Relaxed surfaces of Cu3SbS3 (Pnma)

Miller indices refer to the conventional cell with roughly a = 7.6 Å, b = 10.1 Å, c = 6.5 Å. A slab's termination, or an adsorbate's site, needn't be the most stable one. Unless it was free, the lattice is the bulk crystal's, which may come from another functional.

A (100) slab (24 Cu, 24 S and 8 Sb atoms), relaxed in r2SCAN+rVV10:
56
Lattice="6.586 0 0 0 10.0082 0 0 0 29.4015" pbc="T T F"
S 5.612 7.506 7.002
Cu 4.739 5.829 8.155
Cu 4.739 9.183 8.155
S 2.29 5.62 8.289
S 2.29 9.392 8.289
Sb 3.654 2.502 8.931
Sb 0.616 7.506 8.852
Cu 3.284 7.506 9.149
S 5.394 0.774 9.566
S 5.394 4.23 9.566
Cu 1.86 0.42 10.192
Cu 0.217 2.502 10.22
Cu 1.86 4.584 10.192
S 2.333 2.502 11.016
S 4.217 7.506 11.178
Cu 4.953 5.353 11.497
Cu 4.953 9.659 11.497
S 1.011 5.615 12.089
S 1.011 9.397 12.089
Cu 6.184 7.506 12.456
Sb 5.881 2.502 12.817
Sb 2.446 7.506 12.916
Cu 2.88 2.502 13.291
S 4.34 0.633 13.447
S 4.34 4.371 13.447
Cu 1.576 0.382 14.028
Cu 1.576 4.622 14.028
S 0.948 2.502 14.671
S 5.638 7.506 14.731
Cu 5.01 5.387 15.373
Cu 5.01 9.626 15.373
S 2.246 5.637 15.954
S 2.246 9.375 15.954
Cu 3.707 7.506 16.11
Sb 4.14 2.502 16.486
Sb 0.705 7.506 16.585
Cu 0.402 2.502 16.946
S 5.575 0.611 17.312
S 5.575 4.393 17.312
Cu 1.633 0.349 17.904
Cu 1.633 4.655 17.904
S 2.369 2.502 18.223
S 4.253 7.506 18.386
Cu 4.726 5.424 19.21
Cu 6.369 7.506 19.182
Cu 4.726 9.588 19.21
S 1.192 5.778 19.835
S 1.192 9.234 19.835
Cu 3.302 2.502 20.253
Sb 5.97 2.502 20.549
Sb 2.932 7.506 20.471
S 4.296 0.616 21.112
S 4.296 4.388 21.112
Cu 1.847 0.825 21.247
Cu 1.847 4.179 21.247
S 0.974 2.502 22.4

A (100) slab (24 Cu, 24 S and 8 Sb atoms), relaxed in r2SCAN+rVV10 with the first 23 atoms held:
56
Lattice="6.586 0 0 0 10.0082 0 0 0 28.8819" pbc="T T F"
Sb 3.949 2.502 11.609
Sb 0.656 7.506 11.58
Cu 0.433 2.502 11.957
S 5.54 0.67 12.263
S 5.54 4.334 12.263
Cu 1.706 0.408 12.809
Cu 1.706 4.596 12.809
S 2.326 2.502 13.475
S 4.26 7.506 13.502
Cu 4.88 5.412 14.168
Cu 4.88 9.6 14.168
S 1.046 5.674 14.714
S 1.046 9.338 14.714
Cu 6.153 7.506 15.02
Sb 5.93 2.502 15.397
Sb 2.637 7.506 15.367
Cu 2.86 2.502 15.744
S 4.339 0.67 16.05
S 4.339 4.334 16.05
Cu 1.587 0.408 16.597
Cu 1.587 4.596 16.597
S 0.967 2.502 17.262
S 5.619 7.506 17.289
S 1.185 5.705 7.114
S 1.185 9.307 7.114
Sb 2.764 7.506 7.512
Sb 5.916 2.502 7.73
Cu 0.177 7.506 7.978
S 4.415 0.618 8.407
S 4.415 4.386 8.407
Cu 1.866 0.44 8.913
Cu 1.866 4.564 8.913
Cu 3.29 2.502 9.048
S 0.962 2.502 9.599
S 5.537 7.506 9.787
Cu 5.015 5.371 10.358
Cu 5.015 9.641 10.358
S 2.223 5.67 10.92
S 2.223 9.342 10.92
Cu 3.648 7.506 11.237
Cu 5.134 5.381 17.975
Cu 5.134 9.631 17.975
S 2.098 5.735 18.426
Cu 3.647 7.506 18.406
S 2.098 9.277 18.426
Sb 3.99 2.502 19.243
Cu 0.485 2.502 19.54
Sb 0.656 7.506 19.479
S 5.569 0.656 19.938
S 5.569 4.349 19.938
Cu 2.056 0.648 20.09
Cu 2.056 4.356 20.09
Cu 4.207 6.024 20.436
Cu 4.207 8.988 20.436
S 2.353 2.502 21.214
S 2.869 7.506 21.278

A (201) slab (48 Cu, 48 S and 16 Sb atoms), relaxed in r2SCAN+rVV10 with the first 42 atoms held:
112
Lattice="10.0082 0 0 0 15.1945 0 0 0 27.2169" pbc="T T F"
S 5.674 6.307 11.426
S 9.338 6.307 11.426
Cu 2.502 8.392 11.438
S 7.506 11.554 11.473
Sb 7.506 8.011 11.652
S 0.67 9.827 11.91
S 4.334 9.827 11.91
S 5.674 14.944 12.024
S 9.338 14.944 12.024
Sb 2.502 1.566 12.281
Cu 7.506 1.185 12.496
S 0.67 3.27 12.508
S 4.334 3.27 12.508
S 2.502 13.217 12.461
S 2.502 6.798 13.138
Sb 2.502 10.88 13.269
Cu 0.408 13.423 13.347
Cu 4.596 13.423 13.347
Cu 0.408 5.929 13.406
Cu 4.596 5.929 13.406
Cu 2.502 4.4 13.511
Cu 7.506 10.886 13.706
Cu 5.412 9.357 13.811
Cu 9.6 9.357 13.811
Cu 5.412 1.863 13.87
Cu 9.6 1.863 13.87
Sb 7.506 4.406 13.948
S 7.506 8.488 14.079
S 5.674 12.016 14.709
S 9.338 12.016 14.709
Cu 2.502 14.101 14.721
S 7.506 2.069 14.756
Sb 7.506 13.72 14.936
S 0.67 0.342 15.193
S 4.334 0.342 15.193
S 5.674 5.459 15.307
S 9.338 5.459 15.307
Sb 2.502 7.275 15.564
S 2.502 3.732 15.744
Cu 7.506 6.894 15.779
S 0.67 8.979 15.791
S 4.334 8.979 15.791
S 7.506 12.237 6.824
Sb 7.506 8.43 7.211
S 7.506 6.048 7.738
Cu 7.506 14.299 7.921
S 5.713 0.566 8.089
S 9.299 0.566 8.089
Sb 7.506 2.24 8.209
Cu 5.843 12.458 8.15
Cu 9.169 12.458 8.15
Sb 2.502 10.944 8.305
S 0.704 4.182 8.609
S 4.3 4.182 8.609
S 5.603 9.271 8.627
S 9.409 9.271 8.627
Cu 2.502 2.792 8.731
Cu 7.506 10.663 8.81
S 2.502 7.561 9.218
Cu 5.999 5.593 9.279
Cu 9.013 5.593 9.279
S 0.915 12.473 9.347
S 4.089 12.473 9.347
S 2.502 0.933 9.87
Sb 2.502 5.23 10.018
Cu 0.355 7.779 10.021
Cu 4.649 7.779 10.021
Cu 0.281 0.385 10.098
Cu 4.723 0.385 10.098
Cu 2.502 13.915 10.267
Cu 5.339 3.373 10.433
Cu 9.674 3.373 10.433
Cu 5.564 11.063 10.387
Cu 9.448 11.063 10.387
Sb 7.506 13.878 10.645
S 7.506 2.602 10.705
Cu 7.506 4.777 11.238
Cu 2.502 10.509 15.979
S 2.502 12.684 16.512
Sb 2.502 1.408 16.571
Cu 0.56 4.223 16.83
Cu 4.444 4.223 16.83
Cu 0.335 11.913 16.783
Cu 4.67 11.913 16.783
Cu 7.506 1.371 16.95
Cu 5.285 14.901 17.119
Cu 9.728 14.901 17.119
Cu 5.359 7.507 17.196
Cu 9.653 7.507 17.196
Sb 7.506 10.056 17.199
S 7.506 14.353 17.347
S 5.92 2.813 17.87
S 9.093 2.813 17.87
Cu 0.995 9.693 17.938
Cu 4.009 9.693 17.938
S 7.506 7.725 17.999
Cu 2.502 4.623 18.407
Cu 7.506 12.494 18.486
S 0.599 6.015 18.59
S 4.405 6.015 18.59
S 5.708 11.104 18.608
S 9.305 11.104 18.608
Sb 7.506 4.342 18.912
Sb 2.502 13.046 19.008
Cu 0.839 2.828 19.067
Cu 4.165 2.828 19.067
S 0.709 14.72 19.128
S 4.295 14.72 19.128
Cu 2.502 0.987 19.296
S 2.502 9.238 19.479
Sb 2.502 6.856 20.006
S 2.502 3.049 20.393
